Relaxed structures from a DFT study of these cases:
- Mo in place of one Pd atom in the top plane of the Pd(100) surface
- Mo in place of one Pd atom 1.9 Å below the Pd(100) surface
- Mo in place of one Pd atom 3.9 Å below the Pd(100) surface

They can include metastable forms, forms that only their symmetry keeps from distorting, and reference structures, such as a clean host or a free molecule. Many lattices were held, and may come from another functional. Learned potentials proposed many of the starting structures, and made any amorphous part.

A slab (1 Mo and 47 Pd atoms), relaxed in rev-vdW-DF2 with the first 16 atoms held:
48
Lattice="7.8173 0 0 0 7.8173 0 0 0 23.3" pbc="T T F"
Pd 0 0 5.5
Pd 3.909 0 5.5
Pd 1.954 1.954 5.5
Pd 5.863 1.954 5.5
Pd 0 3.909 5.5
Pd 3.909 3.909 5.5
Pd 1.954 5.863 5.5
Pd 5.863 5.863 5.5
Pd 1.954 0 7.454
Pd 5.863 0 7.454
Pd 0 1.954 7.454
Pd 3.909 1.954 7.454
Pd 1.954 3.909 7.454
Pd 5.863 3.909 7.454
Pd 0 5.863 7.454
Pd 3.909 5.863 7.454
Pd 3.912 0 9.399
Pd 7.814 0 9.399
Pd 1.954 1.958 9.399
Pd 5.863 1.958 9.407
Pd 3.912 3.909 9.408
Pd 7.814 3.909 9.407
Pd 1.954 5.859 9.399
Pd 5.863 5.859 9.407
Pd 1.954 0 11.321
Pd 5.863 -0.001 11.375
Pd 3.922 1.967 11.36
Pd 7.804 1.966 11.36
Pd 1.954 3.908 11.376
Pd 5.863 3.908 11.41
Pd 3.922 5.85 11.36
Pd 7.804 5.85 11.36
Pd 3.9 -0.001 13.304
Pd 1.954 1.944 13.303
Pd 1.954 5.871 13.303
Pd 0.008 7.816 13.304
Pd 5.863 1.949 13.38
Pd 0.005 3.908 13.381
Pd 3.904 3.908 13.381
Pd 5.863 5.867 13.38
Mo 1.954 7.816 14.992
Pd 0.132 1.821 15.326
Pd 3.776 1.821 15.327
Pd 1.954 3.908 15.307
Pd 5.863 3.908 15.28
Pd 0.133 5.995 15.327
Pd 3.775 5.995 15.327
Pd 5.863 7.816 15.307

A slab (1 Mo and 47 Pd atoms), relaxed in rev-vdW-DF2 with the first 16 atoms held:
48
Lattice="7.8173 0 0 0 7.8173 0 0 0 23.3" pbc="T T F"
Pd 0 0 5.5
Pd 3.909 0 5.5
Pd 1.954 1.954 5.5
Pd 5.863 1.954 5.5
Pd 0 3.909 5.5
Pd 3.909 3.909 5.5
Pd 1.954 5.863 5.5
Pd 5.863 5.863 5.5
Pd 1.954 0 7.454
Pd 5.863 0 7.454
Pd 0 1.954 7.454
Pd 3.909 1.954 7.454
Pd 1.954 3.909 7.454
Pd 5.863 3.909 7.454
Pd 0 5.863 7.454
Pd 3.909 5.863 7.454
Pd 0 0 9.387
Pd 3.909 0 9.414
Pd 1.949 1.949 9.409
Pd 5.868 1.95 9.409
Pd 0 3.909 9.414
Pd 3.908 3.909 9.419
Pd 1.949 5.868 9.409
Pd 5.868 5.868 9.409
Pd 1.917 0.001 11.392
Pd 5.899 0.001 11.392
Pd 0 1.919 11.392
Pd 3.908 1.94 11.363
Pd 1.94 3.909 11.363
Pd 5.878 3.909 11.363
Pd 0 5.9 11.392
Pd 3.908 5.878 11.363
Pd 3.908 0 13.321
Pd 1.922 1.923 13.314
Pd 5.895 1.923 13.314
Pd 0 3.909 13.321
Pd 3.908 3.909 13.273
Pd 1.922 5.896 13.314
Pd 5.895 5.896 13.313
Mo 0 0.001 13.352
Pd 1.919 0.001 15.231
Pd 5.898 0 15.231
Pd -0.001 1.92 15.231
Pd 3.909 1.969 15.218
Pd 1.968 3.909 15.218
Pd 5.848 3.91 15.218
Pd 3.908 5.849 15.218
Pd 0 5.898 15.231

A slab (1 Mo and 47 Pd atoms), relaxed in rev-vdW-DF2 with the first 16 atoms held:
48
Lattice="7.8173 0 0 0 7.8173 0 0 0 23.3" pbc="T T F"
Pd 0 0 5.5
Pd 3.909 0 5.5
Pd 1.954 1.954 5.5
Pd 5.863 1.954 5.5
Pd 0 3.909 5.5
Pd 3.909 3.909 5.5
Pd 1.954 5.863 5.5
Pd 5.863 5.863 5.5
Pd 1.954 0 7.454
Pd 5.863 0 7.454
Pd 0 1.954 7.454
Pd 3.909 1.954 7.454
Pd 1.954 3.909 7.454
Pd 5.863 3.909 7.454
Pd 0 5.863 7.454
Pd 3.909 5.863 7.454
Pd 0.029 0 9.423
Pd 3.879 0.001 9.424
Pd 1.954 1.926 9.422
Pd 5.863 1.95 9.408
Pd 0.004 3.909 9.408
Pd 3.905 3.909 9.409
Pd 1.955 5.893 9.423
Pd 5.863 5.868 9.408
Pd 5.863 0.001 11.35
Pd 1.954 3.91 11.349
Mo 1.954 0.001 11.364
Pd 0.037 1.919 11.352
Pd 3.871 1.919 11.352
Pd 5.863 3.909 11.354
Pd 0.037 5.901 11.352
Pd 3.871 5.901 11.352
Pd 0.03 0.002 13.279
Pd 3.878 0.002 13.28
Pd 1.954 1.926 13.28
Pd 5.863 1.942 13.285
Pd 0.012 3.91 13.285
Pd 3.896 3.91 13.285
Pd 1.954 5.894 13.28
Pd 5.863 5.877 13.285
Pd 5.863 0.001 15.23
Pd 3.91 1.956 15.226
Pd 7.815 1.956 15.226
Pd 1.954 3.911 15.229
Pd 5.863 3.909 15.2
Pd 3.91 5.863 15.227
Pd 7.815 5.863 15.226
Pd 1.954 0.001 15.261
